Relaxed structures from a DFT study of Sn on Si's site at the perfect 60° dislocation in Si (Fd-3m)

They can include metastable forms and reference structures, such as a clean host or a free molecule. Learned potentials proposed many of the starting structures, and made any amorphous part.

The defect in the dipole's cell (Si575Sn), relaxed in r2SCAN:
576
Lattice="18.2425 -18.9558 -1.0481 21.6862 18.9558 0.6063 0 0 15.3992" pbc="T T T"
Si 23.825 -0.408 -0.183
Si 25.962 0.442 -0.193
Si 17.627 -2.767 -0.061
Si 19.821 -16.201 0.008
Si 22.106 -15.402 0.021
Si 22.259 -5.928 0.049
Si 15.477 -3.601 0.007
Si 22.106 -3.563 -0.034
Si 24.315 -2.744 -0.015
Si 15.48 -15.432 0.064
Si 15.636 -13.081 0.133
Si 22.272 -13.034 0.07
Si 17.841 -12.251 0.087
Si 24.546 -12.272 0.111
Si 17.889 -9.892 0.106
Si 24.591 -9.877 0.108
Si 20.1 -9.087 0.081
Si 13.5 -6.834 0.144
Si 20.048 -6.724 0.05
Si 26.841 -6.65 0.122
Si 15.642 -5.953 0.086
Si 29.094 -3.304 0.14
Si 11.3 -3.181 0.142
Si 13.542 -9.151 0.173
Si 26.846 -9.076 0.167
Si 29.093 -5.758 0.185
Si 11.343 -9.881 0.341
Si 31.535 -2.632 0.349
Si 10.893 -0.933 0.331
Si 32.227 -0.322 0.444
Si 9.13 -6.142 0.481
Si 38.793 -0.425 0.509
Si 34.501 0.401 0.513
Si 6.915 -6.782 0.603
Si 9.145 -3.856 0.586
Si 34.947 2.736 0.727
Si 5.002 -2.734 0.754
Si 30.793 3.843 0.895
Si 33.025 6.77 0.878
Si 5.44 -0.403 0.968
Si 7.714 0.313 1.038
Si 1.144 0.412 0.972
Si 30.81 6.129 1
Si 8.402 2.621 1.133
Si 28.603 9.867 1.14
Si 29.044 0.917 1.151
Si 28.638 3.165 1.339
Si 10.842 3.289 1.341
Si 10.841 5.743 1.296
Si 26.441 6.819 1.336
Si 13.083 9.061 1.314
Si 26.405 9.137 1.308
Si 24.326 13.097 1.347
Si 17.654 5.871 1.433
Si 24.301 5.932 1.395
Si 19.896 6.528 1.435
Si 13.094 6.634 1.359
Sn 19.838 9.068 1.399
Si 15.339 9.865 1.373
Si 22.215 9.941 1.371
Si 15.384 12.26 1.37
Si 22.126 12.279 1.393
Si 17.659 13.021 1.41
Si 24.472 15.44 1.417
Si 15.607 2.701 1.495
Si 22.314 2.737 1.542
Si 17.81 3.516 1.515
Si 24.461 3.579 1.475
Si 17.828 15.391 1.46
Si 20.115 16.188 1.473
Si 13.97 -0.47 1.675
Si 20.54 -0.417 1.727
Si 16.108 0.37 1.663
Si 22.718 0.397 1.734
Si 27.184 -0.293 1.755
Si 18.756 -15.399 1.944
Si 18.756 -3.571 1.88
Si 25.544 -3.5 1.943
Si 14.374 -2.817 1.927
Si 20.94 -2.764 1.869
Si 16.519 -16.237 1.968
Si 18.928 -13.039 2.001
Si 21.166 -12.239 1.996
Si 21.218 -9.871 2.005
Si 16.796 -9.099 2.036
Si 23.455 -9.082 2.022
Si 16.738 -6.746 2.012
Si 23.419 -6.702 1.985
Si 18.922 -5.931 1.967
Si 25.653 -5.885 2.023
Si 12.362 -3.913 2.046
Si 27.784 -2.608 2
Si 14.576 -12.262 2.066
Si 14.612 -9.926 2.094
Si 27.97 -9.923 2.111
Si 30.225 -6.619 2.136
Si 12.435 -6.194 2.122
Si 32.514 -5.878 2.244
Si 10.24 -9.163 2.305
Si 32.636 -3.491 2.281
Si 34.983 -2.757 2.346
Si 31.167 0.714 2.265
Si 10.23 -6.864 2.366
Si 35.498 -0.427 2.434
Si 8.127 -2.95 2.547
Si 37.768 0.382 2.453
Si 5.87 -5.961 2.553
Si 5.941 -3.634 2.648
Si 33.954 3.617 2.669
Si 10.847 -0.9 2.776
Si 31.751 2.938 2.761
Si 34.055 5.946 2.774
Si 2.188 -0.396 2.898
Si 4.478 0.407 2.936
Si 8.569 -0.669 2.958
Si 4.952 2.743 2.994
Si 29.718 6.829 2.976
Si 29.703 9.131 3.037
Si 7.298 3.465 3.06
Si 7.418 5.856 3.093
Si 27.552 6.05 3.243
Si 9.707 6.597 3.197
Si 11.956 9.902 3.221
Si 25.341 9.937 3.243
Si 12.148 2.622 3.323
Si 14.285 5.874 3.306
Si 16.521 6.689 3.348
Si 23.194 6.725 3.315
Si 16.442 9.073 3.332
Si 23.178 9.085 3.312
Si 25.35 12.265 3.26
Si 21.014 13.031 3.333
Si 25.559 2.796 3.418
Si 14.394 3.489 3.384
Si 27.645 3.724 3.371
Si 21.023 5.872 3.387
Si 18.756 12.264 3.358
Si 21.188 15.392 3.389
Si 23.434 16.223 3.371
Si 12.69 0.302 3.503
Si 18.992 2.739 3.463
Si 21.187 3.524 3.464
Si 18.636 9.918 3.463
Si 17.221 -0.431 3.631
Si 19.384 0.393 3.624
Si 23.929 -0.396 3.683
Si 26.093 0.487 3.684
Si 22.109 -3.557 3.815
Si 17.635 -2.772 3.796
Si 24.325 -2.743 3.838
Si 19.82 -16.196 3.859
Si 15.465 -15.431 3.9
Si 22.103 -15.395 3.871
Si 22.27 -13.029 3.919
Si 17.84 -12.252 3.934
Si 20.1 -9.086 3.929
Si 20.05 -6.721 3.897
Si 15.641 -5.959 3.942
Si 22.262 -5.924 3.897
Si 15.488 -3.606 3.852
Si 11.223 -3 3.856
Si 15.63 -13.077 3.971
Si 24.543 -12.267 3.958
Si 17.889 -9.892 3.953
Si 24.589 -9.875 3.956
Si 26.844 -9.077 4.015
Si 13.513 -6.874 4.049
Si 26.836 -6.652 3.97
Si 29.086 -5.762 4.031
Si 29.078 -3.311 3.981
Si 13.546 -9.184 4.053
Si 11.34 -9.904 4.197
Si 31.501 -2.637 4.188
Si 32.057 -0.301 4.205
Si 9.14 -6.096 4.32
Si 34.401 0.413 4.322
Si 6.927 -6.755 4.446
Si 9.138 -3.797 4.412
Si 38.804 -0.428 4.365
Si 5.016 -2.747 4.621
Si 34.922 2.737 4.559
Si 33.015 6.744 4.736
Si 1.132 0.42 4.817
Si 30.801 3.785 4.77
Si 5.535 -0.422 4.858
Si 30.802 6.084 4.862
Si 7.88 0.289 4.976
Si 8.432 2.625 4.994
Si 28.618 9.893 4.991
Si 26.428 6.858 5.133
Si 26.419 9.169 5.141
Si 10.855 3.295 5.2
Si 10.844 5.745 5.151
Si 24.298 5.943 5.239
Si 13.094 6.634 5.212
Si 13.066 9.06 5.175
Si 15.312 9.861 5.241
Si 22.049 9.882 5.225
Si 22.099 12.242 5.249
Si 15.385 12.257 5.226
Si 24.311 13.066 5.21
Si 15.611 2.722 5.343
Si 28.716 2.985 5.325
Si 24.45 3.586 5.33
Si 17.672 5.904 5.287
Si 19.884 6.703 5.285
Si 19.834 9.073 5.289
Si 17.653 13.046 5.278
Si 17.826 15.404 5.321
Si 24.473 15.421 5.281
Si 20.115 16.189 5.324
Si 22.31 2.732 5.397
Si 17.827 3.536 5.366
Si 13.844 -0.505 5.498
Si 16.011 0.374 5.498
Si 20.552 -0.419 5.559
Si 22.72 0.395 5.557
Si 18.761 -3.574 5.734
Si 20.944 -2.765 5.719
Si 27.247 -0.32 5.679
Si 16.504 -16.231 5.81
Si 18.748 -15.402 5.793
Si 21.163 -12.242 5.847
Si 23.414 -6.707 5.836
Si 18.93 -5.932 5.818
Si 12.293 -3.739 5.81
Si 25.54 -3.51 5.796
Si 14.38 -2.813 5.764
Si 18.923 -13.042 5.851
Si 14.594 -12.275 5.922
Si 21.213 -9.874 5.856
Si 16.802 -9.096 5.886
Si 23.451 -9.087 5.872
Si 16.747 -6.743 5.862
Si 12.39 -6.064 5.939
Si 25.648 -5.893 5.875
Si 27.785 -2.638 5.859
Si 14.632 -9.95 5.954
Si 27.963 -9.918 5.963
Si 30.222 -6.612 5.985
Si 10.249 -9.144 6.148
Si 32.51 -5.866 6.09
Si 32.633 -3.474 6.123
Si 10.225 -6.842 6.206
Si 34.977 -2.739 6.194
Si 35.456 -0.406 6.249
Si 31.369 0.658 6.222
Si 37.748 0.388 6.284
Si 5.884 -5.957 6.407
Si 8.187 -2.95 6.42
Si 29.091 0.884 6.405
Si 5.983 -3.627 6.512
Si 33.999 3.627 6.532
Si 31.813 2.939 6.634
Si 34.073 5.952 6.629
Si 2.168 -0.393 6.728
Si 4.438 0.417 6.746
Si 4.95 2.748 6.835
Si 29.71 6.849 6.815
Si 8.77 -0.726 6.916
Si 7.297 3.478 6.9
Si 7.415 5.865 6.938
Si 29.713 9.149 6.882
Si 9.704 6.603 7.046
Si 27.574 3.893 7.135
Si 27.504 6.175 7.06
Si 23.145 9.085 7.143
Si 11.946 9.908 7.076
Si 25.331 9.912 7.087
Si 25.364 12.249 7.115
Si 12.151 2.592 7.181
Si 14.392 3.482 7.237
Si 14.28 5.868 7.158
Si 21.015 5.913 7.214
Si 16.514 6.686 7.197
Si 23.199 6.731 7.168
Si 16.474 9.067 7.16
Si 18.714 9.859 7.195
Si 18.767 12.23 7.187
Si 21.007 13.028 7.181
Si 21.18 15.389 7.237
Si 23.418 16.225 7.213
Si 18.997 2.745 7.312
Si 25.562 2.794 7.255
Si 21.182 3.551 7.301
Si 17.222 -0.421 7.446
Si 12.753 0.278 7.426
Si 23.826 -0.41 7.522
Si 19.398 0.397 7.454
Si 25.962 0.443 7.507
Si 17.628 -2.763 7.639
Si 19.82 -16.2 7.707
Si 22.105 -15.403 7.721
Si 22.259 -5.928 7.749
Si 15.479 -3.598 7.707
Si 22.106 -3.563 7.666
Si 24.315 -2.745 7.687
Si 15.481 -15.43 7.764
Si 15.636 -13.08 7.833
Si 22.271 -13.035 7.77
Si 24.544 -12.272 7.811
Si 17.842 -12.25 7.787
Si 17.89 -9.891 7.805
Si 24.586 -9.877 7.808
Si 20.1 -9.087 7.781
Si 13.502 -6.832 7.844
Si 20.048 -6.724 7.75
Si 26.838 -6.651 7.821
Si 15.643 -5.95 7.786
Si 29.091 -3.302 7.839
Si 11.3 -3.179 7.842
Si 13.547 -9.15 7.873
Si 26.838 -9.076 7.866
Si 29.089 -5.756 7.885
Si 11.35 -9.88 8.041
Si 31.531 -2.628 8.048
Si 10.893 -0.931 8.03
Si 32.226 -0.319 8.143
Si 9.13 -6.142 8.181
Si 38.792 -0.422 8.209
Si 34.499 0.411 8.213
Si 6.916 -6.783 8.303
Si 9.145 -3.856 8.286
Si 34.946 2.743 8.427
Si 4.99 -2.746 8.454
Si 30.795 3.843 8.594
Si 33.026 6.77 8.578
Si 5.434 -0.411 8.667
Si 7.709 0.309 8.737
Si 1.143 0.413 8.671
Si 30.812 6.128 8.699
Si 29.045 0.916 8.85
Si 8.399 2.619 8.832
Si 28.601 9.868 8.839
Si 28.64 3.164 9.038
Si 10.841 3.288 9.041
Si 10.838 5.742 8.995
Si 26.438 6.819 9.036
Si 13.079 9.06 9.013
Si 26.401 9.137 9.008
Si 24.303 13.068 9.047
Si 17.676 5.911 9.132
Si 24.296 5.937 9.095
Si 13.09 6.634 9.059
Si 19.888 6.708 9.131
Si 19.837 9.073 9.099
Si 15.336 9.862 9.073
Si 22.049 9.878 9.074
Si 22.096 12.238 9.093
Si 15.386 12.259 9.069
Si 17.66 13.027 9.11
Si 24.457 15.42 9.116
Si 15.623 2.724 9.195
Si 22.311 2.745 9.242
Si 17.831 3.545 9.215
Si 24.46 3.583 9.174
Si 17.826 15.397 9.16
Si 20.114 16.191 9.173
Si 13.976 -0.458 9.374
Si 20.54 -0.415 9.427
Si 16.115 0.387 9.363
Si 22.717 0.402 9.435
Si 27.185 -0.293 9.455
Si 18.756 -15.398 9.644
Si 18.757 -3.57 9.58
Si 25.545 -3.503 9.642
Si 14.378 -2.808 9.626
Si 20.941 -2.763 9.569
Si 16.519 -16.235 9.667
Si 18.927 -13.039 9.701
Si 21.166 -12.239 9.696
Si 21.217 -9.871 9.706
Si 16.797 -9.098 9.736
Si 23.453 -9.082 9.723
Si 16.739 -6.745 9.712
Si 23.418 -6.703 9.685
Si 18.922 -5.93 9.667
Si 25.652 -5.887 9.723
Si 12.366 -3.907 9.745
Si 27.783 -2.608 9.7
Si 14.576 -12.261 9.766
Si 14.614 -9.925 9.795
Si 27.962 -9.923 9.807
Si 30.222 -6.618 9.833
Si 12.438 -6.189 9.821
Si 32.512 -5.876 9.94
Si 10.245 -9.162 10.002
Si 32.633 -3.488 9.978
Si 34.978 -2.745 10.038
Si 31.167 0.715 9.965
Si 10.233 -6.862 10.065
Si 35.496 -0.418 10.131
Si 8.126 -2.951 10.246
Si 37.768 0.385 10.152
Si 5.867 -5.962 10.251
Si 5.939 -3.636 10.347
Si 33.954 3.618 10.37
Si 10.847 -0.898 10.475
Si 31.751 2.938 10.461
Si 34.056 5.947 10.474
Si 2.188 -0.397 10.596
Si 4.477 0.405 10.635
Si 8.569 -0.669 10.658
Si 4.951 2.742 10.693
Si 29.718 6.828 10.674
Si 29.709 9.131 10.73
Si 7.297 3.463 10.759
Si 7.417 5.854 10.792
Si 27.552 6.048 10.941
Si 9.704 6.597 10.896
Si 11.946 9.903 10.913
Si 25.312 9.937 10.925
Si 12.149 2.623 11.021
Si 14.284 5.876 11.004
Si 16.518 6.691 11.043
Si 23.191 6.728 11.019
Si 16.476 9.072 11.005
Si 23.139 9.083 10.994
Si 18.718 9.862 11.005
Si 18.77 12.233 11.031
Si 25.346 12.263 10.958
Si 21.012 13.032 11.028
Si 25.56 2.796 11.116
Si 14.396 3.493 11.083
Si 21.177 3.554 11.146
Si 27.647 3.723 11.07
Si 21.007 5.914 11.063
Si 21.188 15.392 11.086
Si 23.432 16.221 11.07
Si 12.691 0.305 11.202
Si 18.994 2.745 11.161
Si 17.223 -0.426 11.33
Si 19.386 0.398 11.323
Si 23.931 -0.4 11.378
Si 26.094 0.487 11.383
Si 22.11 -3.557 11.515
Si 17.636 -2.769 11.495
Si 24.327 -2.746 11.536
Si 19.82 -16.196 11.558
Si 15.465 -15.431 11.6
Si 22.103 -15.395 11.569
Si 22.27 -13.029 11.619
Si 17.84 -12.252 11.634
Si 20.1 -9.086 11.629
Si 20.05 -6.722 11.596
Si 15.642 -5.957 11.641
Si 22.262 -5.924 11.597
Si 15.489 -3.603 11.551
Si 11.223 -2.998 11.555
Si 15.63 -13.077 11.671
Si 24.543 -12.268 11.658
Si 17.889 -9.892 11.654
Si 24.589 -9.875 11.656
Si 26.844 -9.077 11.715
Si 13.514 -6.873 11.748
Si 26.837 -6.653 11.67
Si 29.086 -5.762 11.73
Si 29.078 -3.312 11.68
Si 13.546 -9.183 11.753
Si 11.34 -9.904 11.897
Si 31.501 -2.637 11.887
Si 32.057 -0.301 11.905
Si 9.141 -6.095 12.017
Si 34.401 0.413 12.023
Si 6.928 -6.755 12.142
Si 9.138 -3.797 12.11
Si 38.804 -0.427 12.063
Si 5.016 -2.747 12.32
Si 34.922 2.737 12.26
Si 33.015 6.744 12.436
Si 1.132 0.42 12.515
Si 30.801 3.785 12.47
Si 5.535 -0.422 12.557
Si 30.802 6.084 12.562
Si 7.879 0.289 12.675
Si 8.431 2.625 12.692
Si 28.618 9.892 12.676
Si 10.844 5.745 12.849
Si 26.428 6.857 12.83
Si 26.418 9.169 12.814
Si 10.854 3.295 12.899
Si 24.298 5.942 12.939
Si 13.093 6.635 12.908
Si 13.066 9.061 12.854
Si 19.834 9.073 12.914
Si 15.311 9.862 12.907
Si 22.05 9.882 12.927
Si 22.099 12.242 12.943
Si 15.384 12.257 12.918
Si 17.653 13.046 12.945
Si 24.311 13.066 12.908
Si 15.611 2.722 13.042
Si 28.716 2.985 13.024
Si 24.45 3.585 13.028
Si 17.672 5.905 12.981
Si 19.884 6.704 12.984
Si 17.826 15.403 13
Si 24.473 15.42 12.98
Si 20.115 16.189 13.02
Si 22.31 2.73 13.073
Si 17.827 3.536 13.065
Si 13.844 -0.505 13.197
Si 16.01 0.374 13.197
Si 22.72 0.393 13.244
Si 20.552 -0.419 13.257
Si 18.761 -3.575 13.433
Si 20.944 -2.766 13.419
Si 27.247 -0.321 13.378
Si 16.504 -16.233 13.51
Si 18.748 -15.403 13.493
Si 21.163 -12.242 13.547
Si 23.415 -6.707 13.536
Si 18.93 -5.932 13.518
Si 12.293 -3.739 13.509
Si 25.541 -3.511 13.496
Si 14.38 -2.813 13.463
Si 18.923 -13.043 13.551
Si 14.594 -12.276 13.622
Si 21.215 -9.874 13.556
Si 16.801 -9.097 13.586
Si 23.453 -9.087 13.573
Si 16.747 -6.743 13.562
Si 12.389 -6.064 13.638
Si 25.65 -5.894 13.575
Si 27.787 -2.639 13.559
Si 14.63 -9.95 13.654
Si 27.971 -9.918 13.66
Si 30.225 -6.613 13.683
Si 10.244 -9.144 13.845
Si 32.513 -5.868 13.786
Si 32.636 -3.476 13.82
Si 10.223 -6.842 13.905
Si 34.982 -2.751 13.886
Si 35.459 -0.415 13.945
Si 31.369 0.657 13.922
Si 37.748 0.386 13.984
Si 5.888 -5.955 14.105
Si 8.19 -2.949 14.119
Si 29.091 0.884 14.105
Si 5.986 -3.625 14.21
Si 33.998 3.625 14.233
Si 31.812 2.938 14.334
Si 34.073 5.951 14.329
Si 2.167 -0.392 14.426
Si 4.438 0.418 14.445
Si 4.95 2.749 14.534
Si 29.709 6.85 14.514
Si 8.771 -0.726 14.615
Si 7.298 3.48 14.599
Si 7.417 5.866 14.637
Si 29.706 9.15 14.575
Si 9.707 6.604 14.745
Si 18.631 9.914 14.736
Si 27.573 3.893 14.834
Si 27.504 6.175 14.757
Si 16.436 9.068 14.832
Si 23.186 9.086 14.822
Si 11.958 9.907 14.769
Si 25.361 9.913 14.768
Si 25.369 12.252 14.812
Si 12.149 2.59 14.879
Si 14.39 3.478 14.936
Si 14.281 5.866 14.857
Si 21.03 5.871 14.892
Si 16.516 6.684 14.892
Si 23.202 6.728 14.872
Si 18.754 12.259 14.86
Si 21.009 13.027 14.875
Si 21.179 15.388 14.934
Si 23.418 16.227 14.912
Si 18.995 2.739 15.01
Si 25.562 2.792 14.954
Si 21.192 3.521 14.984
Si 17.22 -0.426 15.145
Si 12.753 0.276 15.125
Si 19.396 0.392 15.153
